Relaxed crystal structures

NbMoSi4 (P6222), relaxed in r2SCAN:
{"group": "P6_222", "cell": {"a": 4.703, "c": 13.068}, "sites": [["Nb", "3d", 0.5, 0, 0.5], ["Mo", "3c", 0.5, 0, 0], ["Si", "6j", 0.162, 0.324, 0.5], ["Si", "6i", 0.1598, 0.3196, 0]]}

NbReSi4 (P4/mmm), relaxed in r2SCAN:
{"group": "P4/mmm", "cell": {"a": 3.222, "c": 7.898}, "sites": [["Nb", "1a", 0, 0, 0], ["Re", "1d", 0.5, 0.5, 0.5], ["Si", "2g", 0, 0, 0.3339], ["Si", "2h", 0.5, 0.5, 0.1688]]}

NbReSi4 (Cmmm), relaxed in r2SCAN:
{"group": "Cmmm", "cell": {"a": 7.865, "b": 4.557, "c": 4.557}, "sites": [["Nb", "2a", 0, 0, 0], ["Re", "2c", 0.5, 0, 0.5], ["Si", "4g", 0.3341, 0, 0], ["Si", "4h", 0.165, 0, 0.5]]}

HfNbSi4 (P6222), relaxed in r2SCAN:
{"group": "P6_222", "cell": {"a": 4.858, "c": 13.4}, "sites": [["Nb", "3d", 0.5, 0, 0.5], ["Hf", "3c", 0.5, 0, 0], ["Si", "6j", 0.1601, 0.3202, 0.5], ["Si", "6i", 0.1567, 0.3134, 0]]}

TiReSi4 (P6222), relaxed in r2SCAN:
{"group": "P6_222", "cell": {"a": 4.61, "c": 12.916}, "sites": [["Ti", "3d", 0.5, 0, 0.5], ["Re", "3c", 0.5, 0, 0], ["Si", "6j", 0.159, 0.318, 0.5], ["Si", "6i", 0.1643, 0.3286, 0]]}

HfZrSi4 (Amm2), relaxed in r2SCAN:
{"group": "Amm2", "cell": {"a": 3.654, "b": 3.668, "c": 14.752}, "sites": [["Zr", "2a", 0, 0, 0.104], ["Hf", "2b", 0.5, 0, 0.8922], ["Si", "2a", 0, 0, 0.749], ["Si", "2a", 0, 0, 0.4437], ["Si", "2b", 0.5, 0, 0.2495], ["Si", "2b", 0.5, 0, 0.5483]]}

HfNbSi4 (Amm2), relaxed in r2SCAN:
{"group": "Amm2", "cell": {"a": 3.614, "b": 3.596, "c": 14.366}, "sites": [["Nb", "2a", 0, 0, 0.105], ["Hf", "2b", 0.5, 0, 0.8909], ["Si", "2a", 0, 0, 0.7456], ["Si", "2a", 0, 0, 0.4466], ["Si", "2b", 0.5, 0, 0.2455], ["Si", "2b", 0.5, 0, 0.556]]}

HfZrSi4 (I-4m2), relaxed in r2SCAN:
{"group": "I-4m2", "cell": {"a": 3.662, "c": 29.477}, "sites": [["Zr", "4f", 0, 0.5, 0.0728], ["Hf", "4e", 0, 0, 0.1787], ["Si", "2a", 0, 0, 0], ["Si", "2b", 0, 0, 0.5], ["Si", "2c", 0, 0.5, 0.25], ["Si", "2d", 0, 0.5, 0.75], ["Si", "4f", 0, 0.5, 0.8996], ["Si", "4e", 0, 0, 0.6526]]}

ReOsSi4 (Cm), relaxed in r2SCAN:
{"group": "Cm", "cell": {"a": 8.604, "b": 3.06, "c": 7.343, "beta": 116.76}, "sites": [["Os", "2a", 0.1552, 0, 0.2022], ["Re", "2a", 0.8525, 0, 0.8052], ["Si", "2a", 0.3917, 0, 0.0972], ["Si", "2a", 0.6096, 0, 0.8992], ["Si", "2a", 0.1497, 0, 0.5437], ["Si", "2a", 0.852, 0, 0.4624]]}
